Relaxed crystal structures

MgNi (P4/mmm), relaxed in PBE:
{"group": "P4/mmm", "cell": {"a": 2.949, "c": 3.257}, "sites": [["Mg", "1d", 0.5, 0.5, 0.5], ["Ni", "1a", 0, 0, 0]]}

Mg6CoNi2 (C222), relaxed in PBE:
{"group": "C222", "cell": {"a": 5.123, "b": 9.086, "c": 13.303}, "sites": [["Co", "2d", 0, 0, 0.5], ["Co", "2c", 0.5, 0, 0.5], ["Ni", "4i", 0, 0, 0.1661], ["Ni", "4k", 0.25, 0.25, 0.834], ["Mg", "4j", 0, 0.5, 0.1152], ["Mg", "4k", 0.25, 0.25, 0.4484], ["Mg", "4k", 0.25, 0.25, 0.2164], ["Mg", "4g", 0, 0.163, 0], ["Mg", "8l", 0.2468, 0.9164, 0.3318]]}

ScMg2Ni (Cmcm), relaxed in PBE:
{"group": "Cmcm", "cell": {"a": 3.544, "b": 10.13, "c": 8.579}, "sites": [["Sc", "4c", 0, 0.4279, 0.25], ["Ni", "4c", 0, 0.7468, 0.25], ["Mg", "8f", 0, 0.1428, 0.0554]]}

Sc3Mg4Ni2 (I4/mmm), relaxed in PBE:
{"group": "I4/mmm", "cell": {"a": 3.207, "c": 34.889}, "sites": [["Sc", "2a", 0, 0, 0], ["Sc", "4e", 0, 0, 0.0883], ["Ni", "4e", 0, 0, 0.454], ["Mg", "4e", 0, 0, 0.3441], ["Mg", "4e", 0, 0, 0.2186]]}

Mg5Ti3Ni2 (P4/mmm), relaxed in PBE:
{"group": "P4/mmm", "cell": {"a": 3.011, "c": 20.242}, "sites": [["Ti", "1a", 0, 0, 0], ["Ni", "2h", 0.5, 0.5, 0.0696], ["Ti", "2g", 0, 0, 0.1497], ["Mg", "2h", 0.5, 0.5, 0.2608], ["Mg", "2g", 0, 0, 0.3812], ["Mg", "1d", 0.5, 0.5, 0.5]]}

LiMg2Ni3 (R-3m), relaxed in PBE:
{"group": "R-3m", "cell": {"a": 4.892, "c": 11.785}, "sites": [["Mg", "6c", 0, 0, 0.3773], ["Ni", "9d", 0.5, 0, 0.5], ["Li", "3a", 0, 0, 0]]}

Sc2Mg5TiNi2 (P4/mmm), relaxed in PBE:
{"group": "P4/mmm", "cell": {"a": 3.099, "c": 20.515}, "sites": [["Ti", "1a", 0, 0, 0], ["Ni", "2h", 0.5, 0.5, 0.0663], ["Sc", "2g", 0, 0, 0.1507], ["Mg", "2h", 0.5, 0.5, 0.2711], ["Mg", "2g", 0, 0, 0.3861], ["Mg", "1d", 0.5, 0.5, 0.5]]}

Sc2Mg7Ti2Ni3 (P4/mmm), relaxed in PBE:
{"group": "P4/mmm", "cell": {"a": 3.108, "c": 28.015}, "sites": [["Ni", "1a", 0, 0, 0], ["Ti", "2h", 0.5, 0.5, 0.0519], ["Ni", "2g", 0, 0, 0.0977], ["Sc", "2h", 0.5, 0.5, 0.1604], ["Mg", "2g", 0, 0, 0.2483], ["Mg", "2h", 0.5, 0.5, 0.3324], ["Mg", "2g", 0, 0, 0.4159], ["Mg", "1d", 0.5, 0.5, 0.5]]}
